Relaxed structures from a DFT study of C on Si's site at the coherent twin boundary on (111) in Si (Fd-3m)

They can include metastable forms, forms that only their symmetry keeps from distorting, and reference structures, such as a clean host or a free molecule. Many lattices were held, and may come from another functional. Learned potentials proposed many of the starting structures, and made any amorphous part.

A periodic cell with the fault and a point defect at one site (1 C and 287 Si atoms), relaxed in r2SCAN:
288
Lattice="11.54 -6.6626 0 0 13.3252 0 0 0 37.7229" pbc="T T T"
Si 5.778 -3.336 0.012
Si 9.616 -3.331 0.001
Si 3.847 0.001 0.001
Si 7.693 0 -0.003
Si 1.924 3.332 0.001
Si 5.762 3.327 0.012
Si 9.617 3.331 0.001
Si 0 6.673 0.012
Si 3.847 6.663 -0.003
Si 7.693 6.663 0.001
Si 1.923 9.994 0.001
Si 0 0 2.348
Si 5.786 -3.341 2.375
Si 9.618 -3.33 2.359
Si 3.847 -0.002 2.359
Si 7.693 0 2.354
Si 1.922 3.332 2.359
Si 5.754 3.322 2.375
Si 9.615 3.332 2.359
Si 0 6.681 2.375
Si 3.846 6.662 2.354
Si 7.693 6.661 2.359
Si 1.925 9.994 2.359
Si 1.922 -1.11 3.135
Si 5.773 -1.114 3.143
Si 9.618 -1.106 3.143
Si 0 2.219 3.136
Si 7.689 2.219 3.143
Si 5.767 5.549 3.143
Si 1.922 5.556 3.143
Si 9.618 5.553 3.135
Si 3.851 8.882 3.143
Si 7.715 -4.454 3.176
Si 3.825 2.208 3.176
Si 0 8.908 3.175
Si 7.73 -4.464 5.548
Si 1.918 -1.108 5.489
Si 5.773 -1.117 5.498
Si 9.62 -1.106 5.497
Si 0 2.214 5.489
Si 3.809 2.199 5.548
Si 7.687 2.221 5.498
Si 5.767 5.546 5.498
Si 1.92 5.557 5.497
Si 9.622 5.555 5.489
Si 0 8.926 5.548
Si 3.853 8.883 5.497
Si 9.672 -5.585 6.35
Si 3.843 -2.219 6.273
Si 7.702 -2.227 6.282
Si 5.761 1.105 6.282
Si 9.617 1.12 6.282
Si 0 4.437 6.273
Si 3.838 4.436 6.282
Si 7.696 4.443 6.274
Si 1.922 7.783 6.282
Si 5.779 7.768 6.282
Si 0 11.168 6.349
Si 1.868 1.078 6.35
Si 7.735 -2.261 8.63
Si 3.855 -2.227 8.624
Si 5.714 1.093 8.63
Si 9.63 1.166 8.629
Si 3.804 4.401 8.63
Si 7.684 4.436 8.624
Si 0 4.451 8.624
Si 1.91 7.829 8.629
Si 5.825 7.756 8.63
Si 9.894 -5.713 8.73
Si 1.645 0.949 8.731
Si 0 11.424 8.73
Si 9.678 -3.411 9.409
Si 5.783 -3.34 9.408
C 0 -0.001 9.395
Si 3.747 -0.014 9.409
Si 7.693 -0.001 9.406
Si 1.862 3.252 9.409
Si 5.756 3.323 9.408
Si 9.654 3.423 9.408
Si 7.792 6.648 9.409
Si 0 6.678 9.408
Si 3.846 6.662 9.406
Si 1.885 10.086 9.408
Si 0 0 11.428
Si 5.77 -3.332 11.778
Si 9.621 -3.331 11.773
Si 3.844 -0.005 11.773
Si 7.693 0 11.775
Si 1.918 3.331 11.773
Si 5.769 3.33 11.778
Si 9.614 3.335 11.773
Si 0 6.662 11.778
Si 3.847 6.662 11.775
Si 7.695 6.657 11.773
Si 1.926 9.997 11.773
Si 9.66 -5.578 12.469
Si 1.879 1.084 12.469
Si 0 11.155 12.469
Si 3.846 -2.222 12.566
Si 7.695 -2.221 12.557
Si 5.768 1.108 12.557
Si 9.616 1.112 12.557
Si 0 4.441 12.566
Si 3.844 4.441 12.557
Si 7.693 4.441 12.566
Si 1.924 7.774 12.557
Si 5.771 7.771 12.557
Si 9.648 -5.57 14.849
Si 1.892 1.092 14.849
Si 0 11.14 14.849
Si 3.848 -2.222 14.915
Si 7.697 -2.222 14.907
Si 5.767 1.107 14.907
Si 9.616 1.115 14.907
Si 0 4.443 14.915
Si 3.842 4.44 14.907
Si 7.692 4.441 14.915
Si 1.924 7.777 14.907
Si 5.773 7.77 14.907
Si 7.716 -4.455 15.657
Si 1.918 -1.108 15.68
Si 5.772 -1.113 15.695
Si 9.617 -1.107 15.695
Si 0 2.215 15.68
Si 3.823 2.207 15.657
Si 7.689 2.219 15.695
Si 5.767 5.549 15.695
Si 1.922 5.555 15.695
Si 9.621 5.555 15.68
Si 0 8.91 15.657
Si 3.85 8.882 15.695
Si 7.706 -4.449 18.024
Si 1.92 -1.108 18.039
Si 5.771 -1.111 18.049
Si 9.616 -1.108 18.049
Si 0 2.217 18.039
Si 3.834 2.214 18.023
Si 7.692 2.22 18.049
Si 1.923 5.554 18.049
Si 5.768 5.551 18.049
Si 9.62 5.554 18.039
Si 0 8.898 18.023
Si 3.848 8.883 18.049
Si 5.779 -3.337 18.821
Si 9.618 -3.333 18.827
Si 0 0 18.833
Si 3.844 -0.001 18.827
Si 7.693 0 18.837
Si 1.921 3.33 18.827
Si 5.76 3.326 18.821
Si 9.617 3.334 18.827
Si 0 6.674 18.821
Si 3.846 6.663 18.837
Si 7.695 6.662 18.827
Si 1.923 9.997 18.827
Si 5.775 -3.334 21.182
Si 9.617 -3.332 21.186
Si 0 0 21.19
Si 3.845 0 21.186
Si 7.693 0.001 21.193
Si 1.923 3.331 21.186
Si 5.764 3.329 21.182
Si 9.617 3.333 21.186
Si 0 6.669 21.182
Si 3.846 6.663 21.193
Si 7.694 6.663 21.186
Si 1.923 9.995 21.186
Si 9.616 -5.552 21.976
Si 3.849 -2.222 21.969
Si 7.694 -2.222 21.976
Si 1.923 1.111 21.976
Si 5.768 1.11 21.976
Si 9.617 1.113 21.976
Si 0 4.445 21.969
Si 3.845 4.441 21.976
Si 7.69 4.44 21.969
Si 1.923 7.775 21.976
Si 5.771 7.773 21.976
Si 0 11.105 21.976
Si 9.616 -5.551 24.334
Si 3.848 -2.221 24.329
Si 7.694 -2.221 24.334
Si 1.924 1.111 24.334
Si 5.769 1.111 24.334
Si 9.617 1.112 24.334
Si 0 4.444 24.329
Si 3.846 4.442 24.334
Si 7.692 4.442 24.329
Si 1.923 7.775 24.334
Si 5.771 7.774 24.334
Si 0 11.105 24.334
Si 7.693 -4.441 25.122
Si 1.924 -1.11 25.119
Si 5.77 -1.11 25.119
Si 9.617 -1.109 25.12
Si 0 2.223 25.119
Si 3.846 2.221 25.122
Si 7.692 2.222 25.12
Si 1.923 5.553 25.12
Si 5.77 5.552 25.12
Si 9.616 5.552 25.119
Si 0 8.884 25.122
Si 3.847 8.884 25.12
Si 7.693 -4.441 27.478
Si 1.924 -1.11 27.476
Si 5.77 -1.11 27.476
Si 9.617 -1.109 27.476
Si 0 2.222 27.476
Si 3.847 2.222 27.478
Si 7.693 2.222 27.476
Si 1.923 5.553 27.476
Si 5.77 5.553 27.476
Si 9.616 5.553 27.476
Si 0 8.884 27.478
Si 3.847 8.885 27.476
Si 5.77 -3.33 28.268
Si 9.617 -3.33 28.267
Si 0 0.001 28.268
Si 3.846 0 28.267
Si 7.693 0.001 28.267
Si 1.923 3.332 28.267
Si 5.77 3.332 28.267
Si 9.616 3.332 28.267
Si 0 6.663 28.268
Si 3.846 6.663 28.267
Si 7.693 6.663 28.267
Si 1.923 9.995 28.267
Si 5.77 -3.33 30.644
Si 9.617 -3.33 30.644
Si 0 0.001 30.646
Si 3.847 0.001 30.644
Si 7.693 0.001 30.644
Si 1.923 3.332 30.644
Si 5.77 3.332 30.644
Si 9.616 3.332 30.644
Si 0 6.663 30.644
Si 3.846 6.663 30.644
Si 7.693 6.663 30.644
Si 1.923 9.995 30.644
Si 7.693 -4.441 31.433
Si 1.924 -1.11 31.436
Si 5.77 -1.11 31.435
Si 9.617 -1.11 31.435
Si 0 2.223 31.436
Si 3.847 2.222 31.433
Si 7.693 2.222 31.435
Si 1.923 5.553 31.435
Si 5.77 5.553 31.435
Si 9.616 5.553 31.436
Si 0 8.884 31.433
Si 3.847 8.885 31.435
Si 7.693 -4.441 33.789
Si 1.925 -1.111 33.793
Si 5.77 -1.11 33.792
Si 9.617 -1.11 33.792
Si 0 2.224 33.793
Si 3.847 2.222 33.789
Si 7.693 2.222 33.792
Si 1.923 5.553 33.792
Si 5.77 5.553 33.792
Si 9.615 5.552 33.793
Si 0 8.884 33.789
Si 3.847 8.885 33.792
Si 9.616 -5.551 34.577
Si 3.849 -2.221 34.584
Si 7.693 -2.221 34.577
Si 1.924 1.112 34.577
Si 5.77 1.111 34.577
Si 9.617 1.111 34.577
Si 0 4.445 34.584
Si 3.847 4.442 34.577
Si 7.691 4.441 34.584
Si 1.923 7.774 34.577
Si 5.77 7.774 34.577
Si 0 11.104 34.577
Si 9.615 -5.551 36.934
Si 3.852 -2.224 36.945
Si 7.694 -2.221 36.935
Si 1.924 1.112 36.934
Si 5.769 1.11 36.935
Si 9.617 1.112 36.935
Si 0 4.448 36.945
Si 3.846 4.441 36.935
Si 7.688 4.439 36.945
Si 1.923 7.774 36.935
Si 5.771 7.773 36.935
Si 0 11.103 36.934
Si 0 0 37.716

A periodic cell with the fault and a point defect at one site (1 C and 287 Si atoms), relaxed in r2SCAN:
288
Lattice="11.54 -6.6626 0 0 13.3252 0 0 0 37.7229" pbc="T T T"
Si 5.771 -3.331 -0.001
Si 9.629 -3.339 0.024
Si 0.004 0.002 0.005
Si 3.843 0.002 0.005
Si 7.694 -0.001 -0.001
Si 1.923 3.327 0.005
Si 5.757 3.324 0.024
Si 9.615 3.331 -0.001
Si 0.001 6.663 -0.001
Si 3.846 6.663 -0.001
Si 7.693 6.661 -0.001
Si 1.923 10.008 0.024
Si 5.772 -3.331 2.354
Si 9.639 -3.344 2.391
Si 0.004 0.003 2.364
Si 3.841 0.003 2.363
Si 7.694 -0.002 2.354
Si 1.923 3.325 2.364
Si 5.747 3.319 2.391
Si 9.614 3.332 2.354
Si 0.001 6.664 2.354
Si 3.845 6.664 2.353
Si 7.692 6.661 2.353
Si 1.923 10.019 2.391
Si 7.695 -4.444 3.141
Si 5.768 -1.109 3.137
Si 9.619 -1.11 3.141
Si 7.692 2.219 3.141
Si 11.539 2.223 3.141
Si 1.924 5.549 3.137
Si 5.767 5.552 3.141
Si 9.618 5.553 3.137
Si 3.848 8.886 3.141
Si 1.923 -1.074 3.196
Si 0.032 2.202 3.196
Si 3.815 2.202 3.195
Si 7.692 -4.44 5.493
Si 5.761 -1.105 5.489
Si 9.614 -1.109 5.493
Si 7.695 2.222 5.493
Si 1.923 5.542 5.489
Si 5.772 5.554 5.493
Si 9.625 5.557 5.489
Si 0 8.881 5.493
Si 3.846 8.881 5.493
Si 1.923 -1.055 5.576
Si 0.047 2.193 5.576
Si 3.799 2.194 5.576
Si 9.62 -5.545 6.272
Si 7.685 -2.216 6.265
Si 11.536 -2.227 6.272
Si 5.767 1.118 6.272
Si 9.617 1.111 6.277
Si 3.852 4.436 6.272
Si 7.701 4.447 6.265
Si 1.924 7.764 6.265
Si 5.77 7.774 6.277
Si 0.007 11.104 6.272
Si 3.839 11.104 6.271
Si 1.924 1.111 6.612
Si 9.714 -5.543 8.614
Si 7.679 -2.213 8.613
Si 3.789 -2.14 8.614
C 1.922 1.111 8.62
Si 5.671 1.12 8.614
Si 9.616 1.11 8.627
Si 0.041 4.352 8.614
Si 3.805 4.353 8.614
Si 7.707 4.45 8.613
Si 1.923 7.757 8.613
Si 5.77 7.774 8.627
Si 0.056 11.185 8.614
Si 0.277 0.16 9.291
Si 3.568 0.161 9.29
Si 1.924 3.011 9.291
Si 5.73 -3.288 9.399
Si 9.608 -3.326 9.39
Si 7.636 0.013 9.399
Si 5.778 3.337 9.39
Si 9.656 3.375 9.399
Si 0.017 6.607 9.399
Si 3.829 6.607 9.399
Si 7.75 6.676 9.399
Si 1.923 9.984 9.389
Si 0.053 0.031 11.695
Si 3.793 0.032 11.694
Si 1.923 3.27 11.694
Si 5.761 -3.322 11.768
Si 9.611 -3.327 11.76
Si 7.681 0.004 11.768
Si 5.775 3.335 11.76
Si 9.625 3.341 11.768
Si 0.003 6.651 11.767
Si 3.843 6.651 11.768
Si 7.705 6.667 11.768
Si 1.923 9.988 11.76
Si 9.644 -5.555 12.522
Si 3.835 -2.194 12.521
Si 5.741 1.108 12.522
Si 9.616 1.111 12.544
Si 0.016 4.419 12.522
Si 3.829 4.419 12.521
Si 5.769 7.774 12.544
Si 0.011 11.13 12.522
Si 7.689 -2.218 12.553
Si 1.923 1.111 12.603
Si 7.697 4.445 12.553
Si 1.923 7.768 12.553
Si 9.631 -5.556 14.885
Si 3.844 -2.206 14.885
Si 7.694 -2.221 14.904
Si 1.923 1.111 14.943
Si 5.756 1.107 14.885
Si 9.617 1.111 14.898
Si 0.011 4.433 14.885
Si 3.836 4.433 14.885
Si 7.693 4.442 14.904
Si 1.923 7.774 14.904
Si 5.77 7.774 14.898
Si 0.003 11.12 14.885
Si 7.701 -4.447 15.676
Si 11.537 -4.439 15.7
Si 5.768 -1.109 15.685
Si 9.625 -1.114 15.676
Si 3.85 2.223 15.7
Si 7.686 2.216 15.676
Si 5.761 5.549 15.676
Si 1.923 5.551 15.685
Si 9.619 5.554 15.685
Si -0.001 8.894 15.676
Si 3.847 8.894 15.676
Si 1.924 12.212 15.7
Si 7.698 -4.444 18.037
Si 5.77 -1.109 18.043
Si 9.621 -1.111 18.037
Si 7.69 2.219 18.037
Si 1.924 5.552 18.043
Si 5.766 5.551 18.037
Si 9.618 5.553 18.043
Si 0 8.889 18.037
Si 3.848 8.889 18.037
Si 11.538 -4.439 18.054
Si 3.849 2.223 18.054
Si 1.924 12.212 18.054
Si 5.773 -3.332 18.826
Si 9.615 -3.329 18.835
Si 0 0 18.836
Si 3.848 0 18.836
Si 7.696 -0.001 18.826
Si 1.923 3.333 18.836
Si 5.772 3.333 18.835
Si 9.614 3.331 18.826
Si 0.001 6.666 18.826
Si 3.847 6.666 18.826
Si 7.692 6.662 18.826
Si 1.924 9.992 18.835
Si 5.772 -3.331 21.186
Si 9.615 -3.33 21.192
Si 0 0 21.193
Si 3.848 0 21.193
Si 7.695 0 21.186
Si 1.924 3.333 21.193
Si 5.772 3.333 21.192
Si 9.616 3.331 21.186
Si 0 6.665 21.186
Si 3.847 6.665 21.186
Si 7.693 6.662 21.186
Si 1.924 9.993 21.192
Si 9.615 -5.552 21.977
Si 3.848 -2.222 21.977
Si 7.692 -2.22 21.979
Si 1.924 1.111 21.979
Si 5.772 1.111 21.977
Si 9.617 1.111 21.976
Si -0.001 4.444 21.978
Si 3.848 4.444 21.977
Si 7.695 4.443 21.978
Si 1.924 7.772 21.978
Si 5.77 7.773 21.976
Si -0.001 11.104 21.977
Si 9.616 -5.552 24.336
Si 3.847 -2.222 24.336
Si 7.693 -2.22 24.337
Si 1.924 1.11 24.337
Si 5.771 1.11 24.336
Si 9.616 1.111 24.335
Si 0 4.442 24.336
Si 3.847 4.443 24.336
Si 7.694 4.442 24.337
Si 1.924 7.772 24.337
Si 5.77 7.773 24.335
Si 0 11.103 24.336
Si 7.692 -4.442 25.124
Si 1.923 -1.111 25.123
Si 5.77 -1.111 25.124
Si 9.616 -1.11 25.124
Si -0.001 2.221 25.123
Si 3.847 2.221 25.123
Si 7.694 2.221 25.123
Si 1.923 5.552 25.124
Si 5.77 5.552 25.124
Si 9.617 5.552 25.124
Si 0 8.883 25.123
Si 3.847 8.883 25.124
Si 7.693 -4.442 27.48
Si 1.923 -1.111 27.48
Si 5.77 -1.111 27.48
Si 9.617 -1.111 27.48
Si 0 2.22 27.48
Si 3.847 2.22 27.48
Si 7.694 2.22 27.48
Si 1.923 5.552 27.48
Si 5.77 5.552 27.48
Si 9.617 5.552 27.48
Si 0 8.883 27.48
Si 3.847 8.883 27.48
Si 5.77 -3.332 28.271
Si 9.616 -3.332 28.27
Si 0 -0.001 28.271
Si 3.847 -0.001 28.271
Si 7.693 -0.001 28.271
Si 1.923 3.331 28.271
Si 5.77 3.331 28.27
Si 9.616 3.331 28.271
Si 0 6.662 28.271
Si 3.846 6.662 28.271
Si 7.693 6.662 28.271
Si 1.923 9.993 28.27
Si 5.77 -3.332 30.649
Si 9.617 -3.332 30.646
Si 3.847 -0.001 30.649
Si 7.693 -0.001 30.649
Si 1.923 3.332 30.649
Si 5.77 3.33 30.646
Si 9.616 3.331 30.649
Si 0 6.662 30.649
Si 3.846 6.662 30.649
Si 7.693 6.661 30.649
Si 1.923 9.993 30.646
Si -0.001 13.324 30.649
Si 7.694 -4.442 31.438
Si 1.923 -1.111 31.437
Si 5.771 -1.112 31.442
Si 9.617 -1.112 31.438
Si 0 2.22 31.437
Si 3.847 2.22 31.437
Si 7.693 2.22 31.438
Si 1.923 5.553 31.442
Si 5.77 5.551 31.438
Si 9.616 5.551 31.442
Si 0 8.883 31.438
Si 3.846 8.883 31.438
Si 7.694 -4.443 33.794
Si 1.923 -1.111 33.793
Si 5.772 -1.113 33.8
Si 9.618 -1.112 33.794
Si 0 2.22 33.793
Si 3.846 2.22 33.793
Si 7.692 2.22 33.794
Si 1.923 5.555 33.8
Si 5.769 5.551 33.794
Si 9.614 5.55 33.8
Si 0 8.884 33.794
Si 3.846 8.884 33.794
Si 9.617 -5.552 34.583
Si 3.846 -2.221 34.583
Si 7.698 -2.224 34.588
Si 1.923 1.11 34.578
Si 5.769 1.11 34.583
Si 9.616 1.11 34.578
Si 0 4.44 34.583
Si 3.846 4.44 34.583
Si 7.688 4.438 34.587
Si 1.923 7.778 34.587
Si 5.77 7.772 34.578
Si 0.001 11.104 34.583
Si 9.619 -5.553 36.941
Si 3.846 -2.219 36.941
Si 7.703 -2.227 36.948
Si 1.923 1.11 36.934
Si 5.767 1.109 36.941
Si 9.617 1.11 36.935
Si 0.001 4.44 36.941
Si 3.845 4.44 36.941
Si 7.683 4.436 36.948
Si 1.923 7.784 36.948
Si 5.77 7.773 36.935
Si 0 11.107 36.941

A periodic cell with the fault and a point defect at one site (1 C and 287 Si atoms), relaxed in r2SCAN:
288
Lattice="11.54 -6.6626 0 0 13.3252 0 0 0 37.7229" pbc="T T T"
Si 5.774 -3.332 0.003
Si 9.638 -3.344 0.037
Si 7.696 -0.003 0.002
Si 1.923 3.329 -0.003
Si 5.748 3.318 0.037
Si 9.612 3.33 0.002
Si 0.001 6.667 0.003
Si 3.845 6.666 0.002
Si 7.69 6.659 0.002
Si 1.923 10.019 0.037
Si 3.84 0.003 2.35
Si 9.653 -3.353 2.41
Si 5.775 -3.331 2.358
Si 0.005 0.003 2.35
Si 7.695 -0.006 2.357
Si 1.922 3.324 2.35
Si 5.731 3.309 2.409
Si 9.61 3.332 2.357
Si 0.003 6.667 2.358
Si 3.842 6.667 2.357
Si 7.69 6.657 2.357
Si 1.923 10.037 2.41
Si 7.701 -4.447 3.142
Si 5.765 -1.108 3.136
Si 9.624 -1.116 3.142
Si 7.684 2.216 3.141
Si 1.923 5.547 3.136
Si 5.761 5.547 3.142
Si 9.619 5.554 3.136
Si -0.001 8.893 3.142
Si 3.846 8.892 3.142
Si 1.923 -1.045 3.212
Si 0.056 2.188 3.213
Si 3.789 2.188 3.213
Si 7.745 -4.457 5.49
Si 5.774 -1.113 5.49
Si 9.656 -1.148 5.49
Si 7.64 2.205 5.49
Si 5.729 5.514 5.49
Si 9.611 5.549 5.49
Si 1.923 5.558 5.49
Si 0.013 8.937 5.49
Si 3.833 8.937 5.49
Si 1.923 -0.793 5.596
Si 0.275 2.062 5.597
Si 3.57 2.061 5.597
Si 9.713 -5.561 6.267
Si 7.705 -2.228 6.263
Si 3.805 -2.133 6.267
C 1.922 1.11 6.268
Si 5.673 1.102 6.267
Si 9.616 1.11 6.266
Si 0.055 4.363 6.267
Si 3.791 4.362 6.267
Si 7.681 4.435 6.263
Si 1.923 7.786 6.263
Si 5.77 7.773 6.266
Si 0.041 11.192 6.267
Si 1.923 1.111 8.28
Si 3.852 -2.216 8.609
Si 7.7 -2.224 8.612
Si 5.768 1.103 8.609
Si 9.617 1.111 8.615
Si 0.007 4.445 8.61
Si 3.839 4.444 8.61
Si 7.686 4.438 8.612
Si 11.534 4.447 8.609
Si 1.923 7.781 8.612
Si 5.77 7.773 8.615
Si 9.618 7.766 8.609
Si 0.046 0.026 9.311
Si 3.801 0.026 9.311
Si 1.923 3.279 9.311
Si 5.774 -3.33 9.396
Si 9.624 -3.335 9.392
Si 7.694 -0.004 9.396
Si 5.763 3.327 9.392
Si 9.613 3.333 9.396
Si 0.003 6.666 9.396
Si 3.844 6.665 9.396
Si 7.693 6.659 9.396
Si 1.924 10.002 9.392
Si 0.028 0.017 11.71
Si 3.818 0.017 11.71
Si 1.923 3.299 11.71
Si 5.768 -3.329 11.767
Si 9.616 -3.33 11.763
Si 7.69 0.001 11.767
Si 5.771 3.332 11.763
Si 9.619 3.334 11.767
Si 0.001 6.66 11.767
Si 3.846 6.66 11.767
Si 7.696 6.664 11.767
Si 1.923 9.993 11.763
Si 9.633 -5.557 12.531
Si 3.843 -2.204 12.531
Si 5.753 1.106 12.531
Si 0.012 4.431 12.531
Si 3.834 4.43 12.531
Si 0.004 11.121 12.531
Si 7.693 -2.221 12.555
Si 1.923 1.111 12.555
Si 9.616 1.111 12.554
Si 7.694 4.442 12.554
Si 1.923 7.773 12.555
Si 5.77 7.773 12.555
Si 9.625 -5.556 14.892
Si 3.847 -2.212 14.892
Si 7.695 -2.221 14.907
Si 1.924 1.111 14.909
Si 5.762 1.106 14.892
Si 9.617 1.111 14.907
Si 0.008 4.437 14.892
Si 3.839 4.437 14.892
Si 7.692 4.441 14.907
Si 1.924 7.775 14.907
Si 5.77 7.773 14.907
Si 0.001 11.114 14.892
Si 7.7 -4.445 15.685
Si 1.924 -1.11 15.69
Si 5.769 -1.11 15.689
Si 9.623 -1.114 15.684
Si 0.001 2.221 15.69
Si 3.846 2.221 15.69
Si 7.688 2.217 15.684
Si 5.764 5.549 15.684
Si 1.924 5.552 15.689
Si 9.617 5.553 15.689
Si 0 8.891 15.685
Si 3.847 8.891 15.684
Si 7.697 -4.444 18.044
Si 1.924 -1.111 18.048
Si 5.77 -1.11 18.047
Si 9.62 -1.113 18.044
Si 0.001 2.221 18.048
Si 3.847 2.221 18.048
Si 7.691 2.219 18.043
Si 1.924 5.552 18.047
Si 5.767 5.551 18.044
Si 9.618 5.552 18.047
Si 0.001 8.887 18.044
Si 3.847 8.887 18.044
Si 5.772 -3.332 18.832
Si 9.618 -3.332 18.836
Si 0.001 0 18.835
Si 3.847 0 18.835
Si 7.695 -0.002 18.832
Si 1.924 3.331 18.835
Si 5.77 3.331 18.835
Si 9.615 3.33 18.832
Si 0.001 6.665 18.832
Si 3.847 6.665 18.832
Si 7.692 6.661 18.832
Si 1.924 9.994 18.836
Si 5.772 -3.332 21.191
Si 9.617 -3.332 21.194
Si 0.001 0 21.193
Si 3.847 0 21.193
Si 7.695 -0.001 21.191
Si 1.924 3.331 21.194
Si 5.771 3.331 21.193
Si 9.616 3.331 21.191
Si 0.001 6.663 21.191
Si 3.847 6.663 21.191
Si 7.693 6.662 21.191
Si 1.924 9.994 21.194
Si 9.617 -5.553 21.98
Si 3.848 -2.222 21.98
Si 7.694 -2.221 21.981
Si 1.924 1.11 21.982
Si 5.771 1.11 21.98
Si 9.617 1.11 21.98
Si 0.001 4.442 21.98
Si 3.847 4.442 21.98
Si 7.694 4.441 21.981
Si 1.924 7.773 21.981
Si 5.771 7.773 21.98
Si 0 11.104 21.98
Si 9.617 -5.553 24.339
Si 3.847 -2.221 24.339
Si 7.694 -2.221 24.339
Si 1.924 1.11 24.34
Si 5.771 1.11 24.339
Si 9.617 1.11 24.338
Si 0.001 4.442 24.339
Si 3.847 4.442 24.339
Si 7.694 4.441 24.339
Si 1.924 7.773 24.339
Si 5.771 7.772 24.338
Si 0 11.104 24.339
Si 7.693 -4.442 25.126
Si 1.924 -1.111 25.127
Si 5.77 -1.111 25.127
Si 9.617 -1.11 25.126
Si 0 2.22 25.127
Si 3.847 2.22 25.127
Si 7.694 2.22 25.126
Si 1.924 5.552 25.127
Si 5.77 5.552 25.126
Si 9.617 5.552 25.127
Si 0 8.883 25.126
Si 3.847 8.883 25.126
Si 7.693 -4.443 27.483
Si 1.923 -1.111 27.484
Si 5.77 -1.111 27.483
Si 9.617 -1.111 27.483
Si 0 2.22 27.483
Si 3.847 2.22 27.483
Si 7.694 2.22 27.483
Si 1.923 5.552 27.483
Si 5.77 5.552 27.483
Si 9.617 5.552 27.483
Si 0 8.883 27.483
Si 3.847 8.883 27.483
Si 5.77 -3.332 28.274
Si 9.616 -3.332 28.272
Si 3.847 -0.001 28.275
Si 7.693 -0.001 28.274
Si 1.923 3.331 28.275
Si 5.77 3.331 28.272
Si 9.617 3.331 28.274
Si 0 6.662 28.274
Si 3.846 6.662 28.274
Si 7.693 6.662 28.274
Si 1.923 9.993 28.272
Si -0.001 13.324 28.275
Si 9.616 -3.332 30.649
Si 5.77 3.331 30.649
Si 1.923 9.993 30.649
Si 5.77 -3.332 30.651
Si 3.848 -0.002 30.653
Si 7.693 -0.001 30.651
Si 1.923 3.332 30.653
Si 9.616 3.331 30.651
Si 0 6.662 30.651
Si 3.846 6.662 30.651
Si 7.693 6.662 30.651
Si 11.538 6.661 30.652
Si 7.693 -4.442 31.44
Si 5.772 -1.112 31.447
Si 9.617 -1.112 31.44
Si -0.001 2.22 31.439
Si 3.847 2.221 31.44
Si 7.693 2.221 31.44
Si 1.923 5.554 31.447
Si 5.77 5.551 31.44
Si 9.614 5.55 31.447
Si 0 8.883 31.44
Si 3.846 8.883 31.44
Si 1.923 12.213 31.44
Si 7.694 -4.443 33.796
Si 11.539 -4.442 33.794
Si 5.774 -1.114 33.806
Si 9.617 -1.112 33.796
Si 3.847 2.221 33.795
Si 7.692 2.22 33.796
Si 9.612 5.549 33.806
Si 1.923 5.557 33.806
Si 5.769 5.551 33.796
Si 0 8.884 33.796
Si 3.846 8.884 33.796
Si 1.923 12.213 33.795
Si 9.616 -5.552 34.584
Si 7.701 -2.226 34.595
Si 1.923 1.11 34.576
Si 5.77 1.11 34.584
Si 9.616 1.11 34.581
Si -0.001 4.441 34.585
Si 3.847 4.441 34.584
Si 7.685 4.437 34.595
Si 1.923 7.782 34.595
Si 5.77 7.772 34.581
Si 0 11.103 34.584
Si 3.846 11.103 34.584
Si 3.847 -2.221 36.942
Si 1.923 1.11 36.931
Si 5.769 1.109 36.942
Si 9.616 1.11 36.937
Si 0.001 4.442 36.942
Si 3.845 4.442 36.942
Si 11.538 4.442 36.942
Si 5.77 7.773 36.938
Si 9.616 7.771 36.942
Si 7.709 -2.231 36.958
Si 7.676 4.432 36.958
Si 1.923 7.792 36.958
Si 0.001 0 37.719
Si 3.845 0.001 37.719
